Relaxed surfaces of MgCdSe2 (P-4m2)

Miller indices refer to the conventional cell with roughly a = 4.3 Å, c = 6.1 Å. A slab's termination, or an adsorbate's site, needn't be the most stable one. Unless it was free, the lattice is the bulk crystal's, which may come from another functional.

A (113) slab (14 Cd, 14 Mg and 28 Se atoms), relaxed in r2SCAN+rVV10:
56
Lattice="6.0288 0 0 0 21.6762 0 0 0 26.0101" pbc="T T F"
Se 1.445 11.988 7.357
Se 4.32 1.355 7.616
Se 1.513 16.149 8.015
Se 4.382 5.47 8.204
Mg 2.671 13.83 8.236
Mg 5.598 3.376 8.532
Cd 0.038 21.583 8.538
Se 4.327 9.652 9.103
Cd 5.62 7.5 9.282
Mg 0.054 11.503 9.299
Cd 2.908 17.735 9.307
Se 1.838 20.279 9.612
Mg 3.108 0.859 9.853
Se 4.6 13.644 9.935
Se 1.487 2.819 10.081
Cd 0.173 15.662 10.229
Cd 3.056 5.042 10.421
Se 1.514 7.091 11.004
Se 4.799 17.881 11.006
Mg 3.054 9.205 11.209
Se 1.498 11.21 11.575
Mg 0.189 19.95 11.626
Se 4.685 0.318 11.772
Cd 3.135 13.202 12.049
Cd 0.071 2.532 12.365
Se 1.703 15.44 12.436
Se 4.454 4.554 12.648
Mg 6.025 6.585 13.005
Mg 3.229 17.423 13.005
Se 4.454 8.616 13.362
Cd 0.071 10.637 13.645
Se 1.703 19.406 13.574
Cd 3.135 21.644 13.961
Se 4.685 12.852 14.238
Se 1.498 1.96 14.435
Mg 0.189 14.896 14.384
Mg 3.054 3.965 14.801
Se 1.514 6.079 15.006
Se 4.799 16.965 15.005
Cd 3.056 8.127 15.589
Cd 0.173 19.184 15.781
Se 1.487 10.351 15.929
Se 4.6 21.202 16.075
Mg 3.108 12.311 16.158
Se 1.838 14.567 16.398
Mg 0.054 1.667 16.711
Cd 5.62 5.67 16.728
Cd 2.908 17.111 16.703
Se 4.327 3.518 16.908
Mg 5.598 9.794 17.478
Cd 0.038 13.263 17.472
Se 4.382 7.699 17.806
Mg 2.671 21.016 17.774
Se 1.513 18.696 17.995
Se 4.32 11.815 18.394
Se 1.445 1.182 18.653

A (100) slab (6 Cd, 6 Mg and 12 Se atoms), relaxed in r2SCAN+rVV10 with the first 8 atoms held:
24
Lattice="4.263 0 0 0 5.9735 0 0 0 37.8267" pbc="T T F"
Mg 0 0 15.716
Se 2.132 1.424 15.716
Cd 2.132 2.987 17.848
Se 0 4.549 17.848
Mg 0 0 19.979
Se 2.132 1.424 19.979
Cd 2.132 2.987 22.111
Se 0 4.549 22.111
Se 2.132 1.544 6.985
Mg 0 0.396 7.62
Cd 2.132 2.954 9.195
Se 0 4.531 9.356
Se 2.132 1.435 11.407
Mg 0 5.966 11.491
Cd 2.132 2.963 13.562
Se 0 4.53 13.602
Se 2.132 1.413 24.228
Mg 0 5.958 24.261
Cd 2.132 2.988 26.334
Se 0 4.558 26.414
Se 2.132 1.412 28.472
Mg 0 5.965 28.604
Cd 2.132 3.403 30.132
Se 0 4.669 30.793

A (112) slab (10 Cd, 10 Mg and 20 Se atoms), relaxed in r2SCAN+rVV10 with the first 10 atoms held:
40
Lattice="6.0288 0 0 0 8.4871 0 0 0 33.573" pbc="T T F"
Se 4.522 6.336 13.653
Cd 3.014 2.024 15.726
Mg 3.014 6.268 15.726
Se 1.507 8.341 15.677
Se 1.507 4.194 15.775
Mg 0 4.126 17.847
Se 4.522 6.2 17.798
Cd 0 8.37 17.847
Se 4.522 2.053 17.896
Se 1.507 4.058 19.92
Se 1.43 8.411 6.995
Se 1.325 4.256 7.107
Cd 2.577 2.104 7.721
Mg 2.62 6.315 7.674
Cd 0.044 8.446 9.218
Mg 6.013 4.199 9.266
Se 4.524 6.29 9.328
Se 4.528 2.108 9.442
Se 1.494 4.137 11.388
Mg 3.013 2.057 11.521
Cd 3.006 6.313 11.508
Se 1.482 8.477 11.486
Se 4.535 2.005 13.574
Cd 0.022 4.176 13.58
Mg 0.006 8.409 13.586
Mg 3.02 1.985 19.987
Cd 3.036 6.218 19.993
Se 1.52 8.388 19.999
Se 4.496 1.917 22.087
Cd 6.02 4.081 22.065
Mg 6.027 8.336 22.052
Se 4.508 6.257 22.185
Se 1.513 8.286 24.131
Se 1.509 4.104 24.245
Mg 2.998 6.194 24.306
Cd 3.059 1.948 24.355
Mg 5.635 4.079 25.899
Cd 5.592 8.29 25.852
Se 4.34 6.138 26.466
Se 4.445 1.983 26.578
